Relaxed point defects in Te2SeO7 (Pmn21)

Each is one defect in a periodic cell, named by the atoms that it adds and removes. Nearby atoms may have rearranged, and its site needn't be the most stable one. Unless it was free, the lattice is the bulk crystal's, which may come from another functional.

Cr in place of one Te atom (CrO56Se8Te15, charge +2), loosely relaxed in r2SCAN+rVV10:
80
Lattice="8.5759 -7.3708 0 -8.5759 -7.3708 0 0 -7.3708 -9.5357" pbc="T T T"
Te 6.777 -13.477 -9.481
O 4.395 -12.3 -9.305
Cr -6.868 -13.548 -9.208
O 0.059 -21.301 -8.871
O -0.009 -13.877 -8.866
O 1.379 -19.097 -8.532
O 4.083 -17.622 -8.513
O -4.265 -17.027 -8.548
O -1.359 -18.987 -8.437
O -1.378 -11.5 -8.377
O 1.379 -11.538 -8.284
O -6.203 -14.098 -7.859
O -2.506 -14.08 -7.915
O 2.448 -14.101 -7.919
O 6.203 -14.092 -7.79
Se 0.041 -18.783 -7.539
Se -0.031 -11.332 -7.41
Te 2.469 -15.983 -7.245
Te -2.457 -15.926 -7.173
O 0.111 -17.226 -7.07
Te -2.539 -8.629 -7.091
Te 2.604 -8.83 -6.908
O 0.013 -9.817 -6.777
O 4.243 -15.503 -6.62
O -4.228 -15.49 -6.48
O 0.055 -5.134 -6.303
O -0.079 -12.51 -6.224
O -5.756 -10.49 -5.96
O 5.753 -10.526 -6.019
O 3.014 -10.529 -5.933
O -2.985 -10.443 -5.831
O 1.74 -15.327 -5.629
O -1.704 -15.321 -5.547
O -1.892 -7.974 -5.446
O 1.96 -7.992 -5.357
Se -4.414 -10.661 -5.002
Se 4.466 -10.731 -5.004
Te 1.78 -13.453 -4.899
Te -1.72 -6.089 -4.723
Te 1.829 -6.039 -4.668
Te -1.693 -13.523 -4.639
O 4.379 -12.252 -4.447
O -4.391 -12.126 -4.294
O 0.102 -14.008 -4.101
O 0.053 -6.591 -4.119
O 4.39 -9.535 -3.87
O -4.445 -9.403 -3.849
O 1.421 -11.62 -3.677
O -1.354 -4.153 -3.609
O 1.38 -4.151 -3.6
O 2.732 -14.169 -3.391
O -1.306 -11.759 -3.417
O -2.362 -6.74 -3.064
O -2.326 -14.344 -3.015
O 2.506 -6.64 -3.014
Se 0.004 -3.918 -2.668
Se 0.14 -11.434 -2.61
Te -5.889 -8.499 -2.468
Te -2.422 -8.615 -2.336
Te 2.459 -8.559 -2.347
O 0.041 -9.858 -2.154
Te 6.011 -8.725 -2.189
O 0.002 -2.399 -2.074
O -4.201 -8.069 -1.695
O 4.241 -8.194 -1.615
O -0.009 -5.089 -1.479
O 0.276 -12.531 -1.382
O 5.241 -11.053 -1.266
O 2.575 -10.414 -1.266
O -5.613 -10.469 -1.185
O -2.863 -10.46 -1.189
O -6.541 -7.339 -0.81
O -1.723 -7.94 -0.717
O 1.733 -7.888 -0.735
O 6.657 -8.049 -0.529
Se 3.848 -11.046 -0.397
Se -4.244 -10.737 -0.283
O -5.204 -5.299 -0.24
Te -1.75 -6.056 -0.011
Te 1.754 -6.02 -0.005

Cr in place of one Te atom (CrO56Se8Te15, atomic moments summing to 1.8 μB), loosely relaxed in r2SCAN+rVV10:
80
Lattice="8.5759 -7.3708 0 -8.5759 -7.3708 0 0 -7.3708 -9.5357" pbc="T T T"
Te 6.923 -13.623 -9.464
Te 1.756 -13.434 -9.498
Cr -6.853 -13.42 -9.241
O 4.251 -12.208 -9.238
O -0.02 -13.931 -8.871
O 0.018 -21.439 -8.739
O 4.146 -17.445 -8.564
O -4.239 -16.9 -8.58
O 1.373 -19.059 -8.486
O -1.373 -18.983 -8.438
O -1.388 -11.539 -8.405
O 1.35 -11.566 -8.296
O -2.514 -14.084 -7.918
O 2.439 -14.135 -7.879
O -6.099 -14.083 -7.82
O 6.112 -14.147 -7.823
Se 0.005 -18.764 -7.532
Se -0.055 -11.345 -7.419
Te 2.494 -16.033 -7.172
Te -2.49 -15.929 -7.137
Te -2.522 -8.651 -7.11
Te 2.557 -8.571 -7.077
O 0.09 -17.209 -7.042
O -0.057 -9.82 -6.822
O 4.265 -15.547 -6.571
O -4.243 -15.447 -6.46
O 0.027 -5.084 -6.267
O -0.095 -12.499 -6.217
O -5.681 -10.522 -5.953
O 2.964 -10.481 -6.021
O 5.711 -10.47 -6.01
O -2.922 -10.524 -5.894
O 1.802 -15.349 -5.554
O -1.731 -15.297 -5.515
O -1.857 -7.995 -5.466
O 1.918 -7.943 -5.406
Se 4.34 -10.719 -5.09
Se -4.32 -10.704 -4.996
Te 1.82 -13.459 -4.86
Te -1.742 -6.111 -4.745
Te 1.813 -6.048 -4.7
Te -1.677 -13.53 -4.576
O 4.338 -12.268 -4.574
O -4.338 -12.207 -4.355
O 0.127 -14.015 -4.087
O 0.035 -6.584 -4.131
O 4.307 -9.602 -3.866
O -4.332 -9.504 -3.841
O 1.429 -11.595 -3.664
O -1.365 -4.177 -3.613
O 1.372 -4.146 -3.59
O 2.731 -14.07 -3.322
O -1.263 -11.798 -3.267
O -2.406 -6.76 -3.103
O -2.28 -14.349 -2.966
O 2.485 -6.662 -3.043
Se -0.006 -3.955 -2.667
Se 0.207 -11.469 -2.524
Te -2.489 -8.64 -2.357
Te 2.473 -8.579 -2.363
Te -6.006 -8.379 -2.322
Te 6.014 -8.794 -2.219
O 0.106 -9.921 -2.003
O -0.04 -2.443 -2.048
O 4.253 -8.188 -1.671
O -4.209 -8.05 -1.701
O -0.009 -5.132 -1.489
O 0.429 -12.604 -1.329
O 2.683 -10.451 -1.29
O 5.384 -10.886 -1.242
O -2.959 -10.476 -1.223
O -5.706 -10.356 -1.115
O -6.656 -7.472 -0.821
O -1.741 -7.968 -0.741
O 1.787 -7.92 -0.723
O 6.658 -8.182 -0.54
Se 3.969 -11.001 -0.38
Se -4.315 -10.673 -0.256
O -4.941 -5.232 -0.107
Te -1.765 -6.105 -0.019

Cr in place of one Te atom (CrO56Se8Te15, charge -2, atomic moments summing to 1.8 μB), loosely relaxed in r2SCAN+rVV10:
80
Lattice="8.5759 -7.3708 0 -8.5759 -7.3708 0 0 -7.3708 -9.5357" pbc="T T T"
Te 6.899 -13.575 -9.526
Te 1.777 -13.399 -9.524
Cr -6.805 -13.398 -9.39
O 4.318 -12.231 -9.228
O 0.002 -13.91 -8.871
O -0.049 -21.421 -8.814
O -4.212 -16.918 -8.635
O 4.227 -16.591 -8.633
O 1.402 -19.005 -8.454
O -1.356 -18.969 -8.449
O 1.351 -11.552 -8.359
O -1.373 -11.539 -8.41
O -2.501 -14.108 -7.949
O 2.488 -14.101 -7.901
O 5.971 -14.097 -7.916
O -6.147 -14.018 -7.772
Se 0.03 -18.775 -7.533
Se -0.028 -11.322 -7.433
Te 2.585 -15.988 -7.207
Te -2.603 -8.575 -7.241
Te 2.531 -8.462 -7.207
Te -2.503 -15.972 -7.12
O 0.039 -17.244 -6.962
O -0.013 -9.797 -6.864
O -4.254 -15.453 -6.498
O 4.28 -15.463 -6.411
O 0.007 -5.143 -6.293
O -0.041 -12.472 -6.237
O 2.941 -10.539 -6.061
O -5.601 -10.555 -6.031
O -2.889 -10.56 -6.003
O 5.681 -10.476 -6.004
O -1.822 -7.935 -5.573
O -1.767 -15.307 -5.501
O 1.834 -15.326 -5.547
O 1.88 -7.964 -5.474
Se -4.25 -10.763 -5.065
Se 4.279 -10.75 -5.115
Te 1.861 -13.5 -4.826
Te -1.765 -6.129 -4.822
Te 1.784 -6.114 -4.739
Te -1.675 -13.524 -4.569
O 4.337 -12.302 -4.591
O -4.269 -12.283 -4.453
O 0.134 -14.005 -4.086
O -0.005 -6.594 -4.145
O 4.259 -9.658 -3.865
O -4.252 -9.615 -3.867
O 1.487 -11.553 -3.595
O -1.4 -4.171 -3.573
O 1.342 -4.145 -3.606
O -1.215 -11.741 -3.305
O 2.667 -14.105 -3.23
O -2.463 -6.792 -3.18
O 2.425 -6.728 -3.082
O -2.261 -14.304 -2.97
Se -0.02 -3.962 -2.672
Se 0.237 -11.462 -2.505
Te -2.483 -8.643 -2.405
Te 2.498 -8.65 -2.29
Te -6.032 -8.47 -2.27
Te 5.986 -8.835 -2.195
O -0.036 -2.472 -1.999
O 0.119 -9.948 -1.895
O 4.263 -8.071 -1.764
O -4.192 -8.124 -1.72
O -0.007 -5.163 -1.504
O 0.39 -12.66 -1.359
O -5.639 -10.48 -1.179
O -2.891 -10.51 -1.237
O 5.415 -10.6 -1.087
O 2.783 -10.281 -1.035
O -1.703 -7.932 -0.804
O 1.763 -7.876 -0.716
O -6.657 -7.782 -0.688
O 6.667 -8.144 -0.573
O -5.416 -5.441 -0.593
Se -4.255 -10.711 -0.287
Se 4.068 -10.788 -0.028
Te -1.741 -6.1 -0.029

Cr in place of one Te atom (CrO56Se8Te15, charge -4, atomic moments summing to 1.8 μB), loosely relaxed in r2SCAN+rVV10:
80
Lattice="8.5759 -7.3708 0 -8.5759 -7.3708 0 0 -7.3708 -9.5357" pbc="T T T"
Te 6.817 -13.591 -9.53
Cr -6.924 -13.44 -9.386
Te -1.659 -13.277 -9.39
Te 1.81 -13.273 -9.383
O 4.382 -12.313 -9.254
O -0.075 -21.373 -8.859
O 0.055 -13.888 -8.815
O -4.187 -17.026 -8.618
O -1.415 -18.999 -8.473
O 4.299 -16.38 -8.473
O 1.34 -19.051 -8.44
O -1.242 -11.461 -8.424
O 1.437 -11.608 -8.19
O 5.987 -14.075 -7.872
O -6.197 -14.029 -7.86
O 2.551 -14.08 -7.826
O -2.419 -13.986 -7.79
O 0.221 -9.356 -7.64
Se -0.042 -18.794 -7.538
Te 2.679 -16.012 -7.262
Se 0.047 -10.995 -7.316
Te -2.719 -8.595 -7.272
Te -2.489 -15.948 -7.156
Te 2.54 -8.514 -7.238
O -0.036 -17.257 -7.007
O -4.232 -15.401 -6.548
O -0.052 -5.15 -6.3
O 4.268 -15.446 -6.246
O -5.586 -10.569 -6.057
O 5.653 -10.454 -6.085
O -0.047 -13.283 -6.008
O -2.902 -10.644 -5.977
O 2.932 -10.477 -6.004
O 1.761 -15.43 -5.575
O -1.718 -15.473 -5.486
O -1.833 -7.946 -5.489
O 1.857 -7.945 -5.549
Se 4.307 -10.688 -5.095
Te 1.691 -13.624 -4.951
Se -4.267 -10.818 -5.043
Te -1.782 -6.191 -4.776
Te -1.462 -13.663 -4.689
Te 1.786 -6.097 -4.735
O -4.368 -12.349 -4.471
O 4.381 -12.21 -4.531
O 0.013 -6.586 -4.106
O 4.327 -9.533 -3.904
O 0.199 -14.172 -3.776
O -4.258 -9.703 -3.822
O 1.482 -11.495 -3.576
O -1.379 -4.109 -3.564
O 1.353 -4.116 -3.611
O 2.753 -14.164 -3.316
O -1.19 -11.767 -3.347
O -2.439 -6.731 -3.07
O 2.471 -6.727 -3.119
O -2.186 -14.55 -2.939
Se -0.005 -3.903 -2.67
Se 0.218 -11.409 -2.524
Te -2.448 -8.568 -2.272
Te -6.024 -8.407 -2.347
Te 2.473 -8.618 -2.209
Te 5.99 -8.829 -2.14
O -0.013 -2.392 -2.034
O 0.049 -9.881 -1.933
O -4.216 -8.146 -1.656
O 4.251 -8.103 -1.671
O 0.029 -5.074 -1.475
O 0.343 -12.552 -1.311
O -5.632 -10.576 -1.152
O -2.867 -10.548 -1.235
O 5.17 -11.058 -0.994
O 2.63 -10.257 -0.97
O -6.694 -7.719 -0.75
O -1.769 -7.875 -0.662
O 1.765 -7.786 -0.691
O -5.471 -5.376 -0.659
O 6.633 -8.184 -0.458
Se -4.235 -10.777 -0.304
Se 3.789 -11.165 -0.079

Cr in place of one Te atom (CrO56Se8Te15, charge -3, atomic moments summing to 0.9 μB), loosely relaxed in r2SCAN+rVV10:
80
Lattice="8.5759 -7.3708 0 -8.5759 -7.3708 0 0 -7.3708 -9.5357" pbc="T T T"
Cr -7.368 -13.86 -9.476
Te -1.769 -13.5 -9.511
Te 1.782 -13.478 -9.513
Te 6.893 -13.5 -9.518
O -4.185 -12.253 -9.271
O 4.231 -12.257 -9.294
O 0.013 -13.969 -8.886
O -4.219 -16.967 -8.663
O 4.21 -16.962 -8.655
O -1.267 -18.922 -8.373
O -1.358 -11.556 -8.428
O 1.368 -11.555 -8.399
O -0.231 -6.688 -8.373
O -2.411 -14.132 -7.86
O 2.438 -14.131 -7.858
O 5.829 -14.066 -7.889
O -6.348 -14.192 -7.837
Se -0.007 -11.303 -7.477
Se 0.137 -18.681 -7.413
Te -2.6 -8.474 -7.204
Te 2.504 -8.539 -7.164
Te -2.486 -15.998 -6.995
Te 2.427 -15.973 -7.024
O -0.017 -9.755 -6.96
O -0.122 -17.131 -6.791
O -4.301 -15.466 -6.491
O 4.223 -15.538 -6.433
O -0.012 -12.409 -6.245
O -5.686 -10.582 -6.006
O -2.936 -10.581 -6.015
O -0.114 -5.013 -6.047
O 2.901 -10.625 -5.926
O 5.638 -10.568 -5.939
O -1.845 -7.871 -5.553
O -1.909 -15.289 -5.361
O 1.817 -15.304 -5.402
O 1.825 -7.994 -5.438
Se -4.292 -10.784 -5.09
Se 4.26 -10.767 -5.008
Te 1.699 -6.109 -4.804
Te -1.751 -6.011 -4.794
Te -1.751 -13.321 -4.574
Te 1.769 -13.317 -4.625
O -4.316 -12.309 -4.481
O 4.297 -12.26 -4.332
O 0.017 -13.944 -4.095
O -0.032 -6.594 -4.1
O -4.295 -9.64 -3.892
O 4.289 -9.565 -3.862
O 1.361 -4.143 -3.605
O -1.302 -11.607 -3.504
O 1.361 -11.611 -3.543
O -1.377 -4.143 -3.54
O -2.404 -6.743 -3.116
O 2.387 -6.715 -3.118
O 2.508 -14.049 -3.039
O -2.426 -14.04 -2.947
Se 0.018 -3.94 -2.648
Se 0.051 -11.349 -2.405
O 0.046 -9.677 -2.353
Te -2.454 -8.599 -2.43
Te 2.493 -8.594 -2.418
Te 6.037 -8.585 -2.29
Te -6.016 -8.549 -2.338
O 0.017 -2.431 -2.012
O -4.212 -8.119 -1.797
O 4.244 -8.061 -1.783
O 0.03 -5.115 -1.472
O -2.899 -10.554 -1.28
O -5.626 -10.479 -1.268
O 2.961 -10.491 -1.306
O 5.648 -10.479 -1.258
O -0.051 -13.881 -1.206
O -1.782 -7.992 -0.753
O 1.816 -7.967 -0.744
O -6.466 -7.93 -0.627
O 6.505 -8.043 -0.536
Se -4.26 -10.729 -0.329
Se 4.281 -10.741 -0.315
O 1.679 -12.374 -0.101

Cr in place of one Te atom (CrO56Se8Te15, charge -1, atomic moments summing to 2.7 μB), loosely relaxed in r2SCAN+rVV10:
80
Lattice="8.5759 -7.3708 0 -8.5759 -7.3708 0 0 -7.3708 -9.5357" pbc="T T T"
Te 6.899 -13.58 -9.454
Te 1.76 -13.446 -9.496
Cr -6.887 -13.325 -9.307
O 4.303 -12.232 -9.216
O -0.013 -13.947 -8.872
O -0.015 -21.403 -8.772
O 4.142 -17.401 -8.581
O -4.213 -16.916 -8.606
O -1.384 -18.944 -8.404
O 1.359 -18.946 -8.426
O -1.391 -11.572 -8.415
O 1.339 -11.566 -8.319
O 2.435 -14.166 -7.881
O -2.506 -14.118 -7.933
O 6.078 -14.131 -7.824
O -6.147 -13.974 -7.688
Se -0.002 -18.719 -7.493
Se -0.058 -11.349 -7.431
Te 2.531 -8.4 -7.175
Te 2.494 -16.058 -7.143
Te -2.509 -15.971 -7.12
Te -2.517 -8.642 -7.131
O 0.036 -17.178 -6.94
O -0.093 -9.819 -6.851
O 4.269 -15.561 -6.566
O -4.244 -15.448 -6.469
O -0.073 -12.493 -6.222
O -0.004 -5.068 -6.244
O -5.654 -10.543 -5.956
O 2.942 -10.525 -6.027
O 5.69 -10.472 -5.981
O -2.897 -10.536 -5.941
O 1.84 -15.368 -5.512
O -1.75 -15.306 -5.502
O -1.849 -7.99 -5.49
O 1.91 -7.943 -5.414
Se 4.285 -10.729 -5.095
Se -4.279 -10.727 -5.016
Te 1.848 -13.477 -4.814
Te 1.801 -6.067 -4.761
Te -1.752 -6.101 -4.75
Te -1.673 -13.533 -4.602
O 4.343 -12.272 -4.538
O -4.284 -12.242 -4.403
O 0.124 -14.02 -4.092
O 0.028 -6.584 -4.146
O 4.277 -9.609 -3.861
O -4.282 -9.547 -3.854
O 1.431 -11.578 -3.682
O -1.374 -4.194 -3.59
O 1.36 -4.125 -3.593
O -1.253 -11.793 -3.274
O 2.674 -14.061 -3.227
O -2.406 -6.782 -3.116
O 2.493 -6.661 -3.091
O -2.298 -14.321 -2.985
Se -0.002 -3.963 -2.659
Se 0.215 -11.465 -2.537
Te -2.479 -8.666 -2.375
Te 2.471 -8.558 -2.407
Te 6.003 -8.771 -2.234
Te -6.024 -8.415 -2.231
O 0.108 -9.928 -1.993
O -0.064 -2.463 -2.011
O 4.24 -8.166 -1.696
O -4.179 -8.088 -1.705
O 0.007 -5.155 -1.492
O 0.456 -12.619 -1.362
O 2.688 -10.431 -1.307
O 5.392 -10.848 -1.241
O -2.924 -10.515 -1.236
O -5.664 -10.438 -1.135
O -1.707 -7.991 -0.764
O 1.771 -7.905 -0.766
O -6.551 -7.638 -0.662
O 6.625 -8.147 -0.555
Se 3.971 -10.971 -0.389
Se -4.276 -10.705 -0.259
O -4.939 -5.195 -0.108
Te -1.762 -6.137 -0.026

Cr in place of one Te atom (CrO56Se8Te15, charge +1, atomic moments summing to 0.9 μB), loosely relaxed in r2SCAN+rVV10:
80
Lattice="8.5759 -7.3708 0 -8.5759 -7.3708 0 0 -7.3708 -9.5357" pbc="T T T"
Te 6.904 -13.543 -9.466
Te 1.761 -13.415 -9.491
O 4.298 -12.262 -9.259
Cr -6.777 -13.445 -9.12
O -0.026 -13.897 -8.865
O 0.065 -21.347 -8.839
O 1.38 -19.053 -8.52
O 4.095 -17.671 -8.527
O -4.271 -16.981 -8.526
O -1.362 -18.96 -8.428
O -1.38 -11.496 -8.406
O 1.369 -11.556 -8.276
O -2.541 -14.086 -7.954
O 2.417 -14.118 -7.862
O 6.218 -14.135 -7.793
O -6.132 -13.996 -7.767
Se 0.025 -18.751 -7.532
Se -0.052 -11.337 -7.419
Te 2.492 -16.017 -7.163
Te -2.464 -15.919 -7.189
O 0.113 -17.192 -7.061
Te -2.506 -8.661 -7.11
Te 2.608 -8.788 -6.925
O 0.008 -9.821 -6.791
O 4.282 -15.519 -6.614
O -4.219 -15.48 -6.462
O 0.072 -5.087 -6.286
O -0.108 -12.509 -6.232
O 3.005 -10.521 -5.993
O 5.751 -10.517 -6.027
O -5.699 -10.492 -5.942
O -2.941 -10.499 -5.887
O -1.704 -15.296 -5.569
O 1.814 -15.339 -5.535
O -1.85 -8.016 -5.458
O 1.971 -7.994 -5.348
Se -4.34 -10.672 -4.984
Se 4.44 -10.737 -5.047
Te 1.781 -13.436 -4.847
Te -1.717 -6.126 -4.759
Te 1.839 -6.035 -4.664
Te -1.709 -13.505 -4.645
O 4.349 -12.274 -4.528
O -4.356 -12.176 -4.343
O 0.08 -13.994 -4.097
O 0.056 -6.6 -4.136
O 4.35 -9.579 -3.881
O -4.354 -9.465 -3.835
O 1.375 -11.57 -3.711
O -1.358 -4.182 -3.629
O 1.376 -4.167 -3.606
O -1.331 -11.741 -3.402
O 2.654 -14.041 -3.267
O -2.389 -6.761 -3.112
O -2.337 -14.336 -3.024
O 2.495 -6.638 -3.002
Se -0.006 -3.945 -2.68
Se 0.121 -11.416 -2.604
Te -2.493 -8.64 -2.36
Te 2.452 -8.563 -2.341
Te -6.002 -8.356 -2.27
Te 6.012 -8.733 -2.218
O 0.031 -9.847 -2.129
O -0.021 -2.428 -2.082
O -4.202 -8.028 -1.675
O 4.242 -8.206 -1.636
O -0.01 -5.116 -1.494
O 0.298 -12.524 -1.395
O 5.271 -11.025 -1.304
O 2.599 -10.43 -1.289
O -2.928 -10.456 -1.173
O -5.684 -10.399 -1.118
O -1.722 -7.942 -0.755
O 1.761 -7.912 -0.707
O -6.618 -7.481 -0.711
O 6.672 -8.102 -0.557
Se 3.881 -11.062 -0.43
Se -4.304 -10.713 -0.252
O -5.156 -5.327 -0.322
Te -1.755 -6.087 -0.05
